Relaxed structures from a DFT study of CHCHCHCHCHO adsorbed on Ni(111)

They can include metastable forms and reference structures, such as a clean host or a free molecule. Learned potentials proposed many of the starting structures, and made any amorphous part.

A slab (C5H5Ni64O, net moment 38.2 μB), relaxed in rev-vdW-DF2 with the first 32 atoms held:
75
Lattice="9.8909 0 0 -4.9455 8.5658 0 0 0 22.5" pbc="T T F"
Ni 0 0 6
Ni 2.473 0 6
Ni 4.946 0 6
Ni 7.418 0 6
Ni -1.236 2.141 6
Ni 1.236 2.141 6
Ni 3.709 2.141 6
Ni 6.182 2.141 6
Ni -2.473 4.283 6
Ni 0 4.283 6
Ni 2.473 4.283 6
Ni 4.946 4.283 6
Ni -3.709 6.424 6
Ni -1.236 6.424 6
Ni 1.236 6.424 6
Ni 3.709 6.424 6
Ni 0 1.428 8.019
Ni 2.473 1.428 8.019
Ni 4.946 1.428 8.019
Ni 7.418 1.428 8.019
Ni -1.236 3.569 8.019
Ni 1.236 3.569 8.019
Ni 3.709 3.569 8.019
Ni 6.182 3.569 8.019
Ni -2.473 5.71 8.019
Ni 0 5.71 8.019
Ni 2.473 5.71 8.019
Ni 4.946 5.71 8.019
Ni -3.709 7.852 8.019
Ni -1.236 7.852 8.019
Ni 1.236 7.852 8.019
Ni 3.709 7.852 8.019
Ni 1.232 0.724 10.033
Ni 3.696 0.708 10.038
Ni 6.19 0.708 10.035
Ni 0.005 2.849 10.029
Ni 2.487 2.854 10.024
Ni -1.236 4.991 10.014
Ni 1.248 4.995 10.012
Ni 3.725 4.996 10.019
Ni 6.186 4.989 10.02
Ni 0.002 7.13 10.014
Ni -2.474 7.153 10.043
Ni 4.954 7.15 10.027
Ni 8.662 0.719 10.058
Ni 4.962 2.825 10.081
Ni 7.429 2.838 10.051
Ni 2.484 7.161 10.055
Ni -2.475 4.302 12.005
Ni 0.013 4.334 11.996
Ni 2.497 4.338 12.014
Ni 4.955 4.273 12.024
Ni -1.239 6.406 12.02
Ni 1.233 6.412 12.016
Ni 3.72 6.408 12.015
Ni 6.177 6.38 12.009
Ni -0.033 8.507 11.981
Ni 3.709 2.138 12.092
Ni 6.168 2.096 12.106
Ni -1.159 2.21 12.098
Ni 1.291 2.253 12.065
Ni -2.505 8.514 12.125
Ni 2.448 8.52 12.107
Ni 4.937 8.531 12.082
C 2.359 1.418 13.435
O 6.993 1.099 13.706
C 0.11 0.398 14.012
C 1.569 0.358 14.012
C -0.532 1.716 14.012
H 3.243 1.756 14.037
C 7.96 1.991 13.985
H 0.073 2.546 14.398
H 7.612 2.92 14.46
H 4.535 8.156 14.544
H -2.907 8.214 14.709

A slab (C5H5Ni64O, net moment 38.1 μB), relaxed in rev-vdW-DF2 with the first 32 atoms held:
75
Lattice="9.8909 0 0 -4.9455 8.5658 0 0 0 22.5" pbc="T T F"
Ni 0 0 6
Ni 2.473 0 6
Ni 4.946 0 6
Ni 7.418 0 6
Ni -1.236 2.141 6
Ni 1.236 2.141 6
Ni 3.709 2.141 6
Ni 6.182 2.141 6
Ni -2.473 4.283 6
Ni 0 4.283 6
Ni 2.473 4.283 6
Ni 4.946 4.283 6
Ni -3.709 6.424 6
Ni -1.236 6.424 6
Ni 1.236 6.424 6
Ni 3.709 6.424 6
Ni 0 1.428 8.019
Ni 2.473 1.428 8.019
Ni 4.946 1.428 8.019
Ni 7.418 1.428 8.019
Ni -1.236 3.569 8.019
Ni 1.236 3.569 8.019
Ni 3.709 3.569 8.019
Ni 6.182 3.569 8.019
Ni -2.473 5.71 8.019
Ni 0 5.71 8.019
Ni 2.473 5.71 8.019
Ni 4.946 5.71 8.019
Ni -3.709 7.852 8.019
Ni -1.236 7.852 8.019
Ni 1.236 7.852 8.019
Ni 3.709 7.852 8.019
Ni 1.243 0.701 10.041
Ni 3.704 0.702 10.039
Ni 6.19 0.715 10.016
Ni 0 2.848 10.029
Ni 2.465 2.84 10.031
Ni 4.947 2.851 10.019
Ni -1.242 4.986 10.038
Ni 1.227 4.984 10.035
Ni 3.713 4.99 10.017
Ni -2.474 7.134 10.027
Ni 0.005 7.134 10.017
Ni 2.479 7.137 10.015
Ni 4.95 7.142 10.038
Ni 8.672 0.717 10.058
Ni 7.432 2.86 10.06
Ni 6.198 4.994 10.06
Ni 1.279 2.146 12.03
Ni 3.723 2.129 12.018
Ni 6.153 2.118 12.005
Ni 2.493 4.279 12.016
Ni 4.926 4.268 12.014
Ni -1.185 6.436 11.987
Ni 1.252 6.424 12.019
Ni 3.681 6.392 12.005
Ni 2.436 8.541 12.005
Ni 0.013 8.561 12.028
Ni 8.64 2.127 12.099
Ni 0.032 4.301 12.054
Ni 7.39 4.3 12.137
Ni 6.176 6.412 12.066
Ni -2.415 8.535 12.119
Ni 4.909 8.523 12.119
C -3.539 7.859 13.498
C 0.224 1.477 13.811
H 1.189 2.081 13.834
C -1.076 3.617 13.856
H -0.071 4.188 13.878
O -2.163 4.311 14.048
H -3.349 6.876 14.006
C 0.38 0.07 14.105
C -0.991 2.198 14.092
H 8.074 1.713 14.624
H 4.643 8.177 14.832

A slab (C5H5Ni64O, net moment 38.5 μB), relaxed in rev-vdW-DF2 with the first 32 atoms held:
75
Lattice="9.8909 0 0 -4.9455 8.5658 0 0 0 22.5" pbc="T T F"
Ni 0 0 6
Ni 2.473 0 6
Ni 4.946 0 6
Ni 7.418 0 6
Ni -1.236 2.141 6
Ni 1.236 2.141 6
Ni 3.709 2.141 6
Ni 6.182 2.141 6
Ni -2.473 4.283 6
Ni 0 4.283 6
Ni 2.473 4.283 6
Ni 4.946 4.283 6
Ni -3.709 6.424 6
Ni -1.236 6.424 6
Ni 1.236 6.424 6
Ni 3.709 6.424 6
Ni 0 1.428 8.019
Ni 2.473 1.428 8.019
Ni 4.946 1.428 8.019
Ni 7.418 1.428 8.019
Ni -1.236 3.569 8.019
Ni 1.236 3.569 8.019
Ni 3.709 3.569 8.019
Ni 6.182 3.569 8.019
Ni -2.473 5.71 8.019
Ni 0 5.71 8.019
Ni 2.473 5.71 8.019
Ni 4.946 5.71 8.019
Ni -3.709 7.852 8.019
Ni -1.236 7.852 8.019
Ni 1.236 7.852 8.019
Ni 3.709 7.852 8.019
Ni 1.248 0.713 10.042
Ni 3.712 0.703 10.029
Ni 6.175 0.699 10.039
Ni 8.656 0.707 10.02
Ni 4.954 2.848 10.015
Ni 7.423 2.85 10.016
Ni 0.002 2.866 10.041
Ni 2.474 2.852 10.036
Ni 3.704 4.985 10.039
Ni 6.193 4.996 10.013
Ni -2.46 7.132 10.035
Ni 0.002 7.134 10.04
Ni 2.459 7.123 10.033
Ni 4.947 7.137 10.015
Ni -1.215 5.001 10.061
Ni 1.242 4.978 10.061
Ni 1.219 2.119 12.033
Ni 6.195 2.13 12.023
Ni 8.634 2.111 12.008
Ni 3.744 2.153 11.992
Ni 7.385 4.248 12.002
Ni 4.98 4.277 12.006
Ni 1.268 6.431 12.035
Ni 3.725 6.436 12.006
Ni 6.146 6.411 12.001
Ni 2.478 8.565 12.019
Ni 4.938 8.558 12.022
Ni 2.456 0.01 12.073
Ni 4.959 0.039 12.12
Ni -0.019 4.232 12.146
Ni 2.545 4.263 12.099
Ni -1.289 6.397 12.102
C -1.143 7.958 13.481
C 0.101 5.808 13.833
H 1.119 6.293 13.889
H 3.044 0.057 13.981
O 2.429 4.086 14.005
C 1.231 3.594 14.136
C -1.027 6.678 14.089
C 0.052 4.402 14.156
H 1.129 2.531 14.443
H -0.857 3.98 14.596
H -1.792 6.336 14.799

A slab (C5H5Ni64O, net moment 37.9 μB), relaxed in rev-vdW-DF2 with the first 32 atoms held:
75
Lattice="9.8909 0 0 -4.9455 8.5658 0 0 0 22.5" pbc="T T F"
Ni 0 0 6
Ni 2.473 0 6
Ni 4.946 0 6
Ni 7.418 0 6
Ni -1.236 2.141 6
Ni 1.236 2.141 6
Ni 3.709 2.141 6
Ni 6.182 2.141 6
Ni -2.473 4.283 6
Ni 0 4.283 6
Ni 2.473 4.283 6
Ni 4.946 4.283 6
Ni -3.709 6.424 6
Ni -1.236 6.424 6
Ni 1.236 6.424 6
Ni 3.709 6.424 6
Ni 0 1.428 8.019
Ni 2.473 1.428 8.019
Ni 4.946 1.428 8.019
Ni 7.418 1.428 8.019
Ni -1.236 3.569 8.019
Ni 1.236 3.569 8.019
Ni 3.709 3.569 8.019
Ni 6.182 3.569 8.019
Ni -2.473 5.71 8.019
Ni 0 5.71 8.019
Ni 2.473 5.71 8.019
Ni 4.946 5.71 8.019
Ni -3.709 7.852 8.019
Ni -1.236 7.852 8.019
Ni 1.236 7.852 8.019
Ni 3.709 7.852 8.019
Ni 1.237 0.718 10.006
Ni 3.728 0.707 10.028
Ni 6.189 0.702 10.023
Ni 8.662 0.709 10.015
Ni 0.006 2.879 10.033
Ni 2.481 2.856 10.019
Ni 4.961 2.852 10.015
Ni 7.433 2.858 10.014
Ni 3.716 4.996 10.021
Ni 6.206 4.994 10.042
Ni -2.47 7.132 10.038
Ni 2.472 7.121 10.039
Ni -1.224 5.011 10.064
Ni 1.231 4.998 10.062
Ni -0.011 7.122 10.058
Ni 4.974 7.12 10.06
Ni 0.011 0.008 12.015
Ni 7.472 0.009 12.006
Ni 2.447 0.082 11.98
Ni 1.259 2.14 12.004
Ni 6.199 2.14 12
Ni 8.673 2.106 12
Ni 3.731 2.158 12.018
Ni 2.518 4.261 12.013
Ni 4.946 4.265 12.004
Ni 3.739 6.415 12.021
Ni 4.992 0.054 12.07
Ni 0.03 4.243 12.15
Ni 7.432 4.225 12.063
Ni 1.305 6.414 12.125
Ni 6.175 6.432 12.123
Ni -1.261 6.564 12.17
C 0.055 7.183 13.419
O -2.522 6.162 13.704
C -2.376 4.84 13.941
C -1.085 4.186 14.004
H 0.051 8.175 13.962
C 0.257 4.727 14.101
C 0.694 6.112 14.104
H -1.167 3.161 14.385
H 6.695 4.376 14.512
H 0.957 4.046 14.6
H 1.476 6.352 14.838

A slab (C5H5Ni64O, net moment 38 μB), relaxed in rev-vdW-DF2 with the first 32 atoms held:
75
Lattice="9.8909 0 0 -4.9455 8.5658 0 0 0 22.5" pbc="T T F"
Ni 0 0 6
Ni 2.473 0 6
Ni 4.946 0 6
Ni 7.418 0 6
Ni -1.236 2.141 6
Ni 1.236 2.141 6
Ni 3.709 2.141 6
Ni 6.182 2.141 6
Ni -2.473 4.283 6
Ni 0 4.283 6
Ni 2.473 4.283 6
Ni 4.946 4.283 6
Ni -3.709 6.424 6
Ni -1.236 6.424 6
Ni 1.236 6.424 6
Ni 3.709 6.424 6
Ni 0 1.428 8.019
Ni 2.473 1.428 8.019
Ni 4.946 1.428 8.019
Ni 7.418 1.428 8.019
Ni -1.236 3.569 8.019
Ni 1.236 3.569 8.019
Ni 3.709 3.569 8.019
Ni 6.182 3.569 8.019
Ni -2.473 5.71 8.019
Ni 0 5.71 8.019
Ni 2.473 5.71 8.019
Ni 4.946 5.71 8.019
Ni -3.709 7.852 8.019
Ni -1.236 7.852 8.019
Ni 1.236 7.852 8.019
Ni 3.709 7.852 8.019
Ni 6.18 0.702 10.033
Ni 8.672 0.712 10.02
Ni 0.017 2.849 10.017
Ni 2.483 2.846 10.019
Ni 7.427 2.849 10.018
Ni 4.948 2.85 10.019
Ni -1.227 5.004 10.033
Ni 1.251 4.999 10.025
Ni 6.19 4.995 10.018
Ni -2.463 7.143 10.047
Ni 0.013 7.123 10.026
Ni 2.478 7.147 10.033
Ni 4.94 7.133 10.045
Ni 1.256 0.683 10.083
Ni 3.721 0.692 10.057
Ni 3.716 5.016 10.051
Ni 1.248 2.15 12.016
Ni -1.216 2.196 12.014
Ni 3.736 2.154 12.01
Ni 6.188 2.167 12.003
Ni 2.491 4.237 12.008
Ni 0.018 4.257 12.009
Ni 4.963 4.272 12.026
Ni 7.421 4.273 12.018
Ni 6.184 6.388 11.996
Ni 0.014 0.006 12.089
Ni 7.469 0.112 12.051
Ni -1.235 6.383 12.061
Ni 1.272 6.36 12.072
Ni 0.085 8.514 12.063
Ni 2.484 0.019 12.173
Ni 3.702 6.388 12.157
C 3.586 7.918 13.439
H -1.172 6.477 13.847
C -0.885 7.605 13.791
C 1.439 6.69 14.034
C 0.535 7.85 13.956
H 4.478 8.305 14.005
O -1.849 8.462 14.012
C 2.885 6.841 14.075
H 5.798 0.235 14.405
H 1.046 5.806 14.554
H 3.419 6.211 14.801
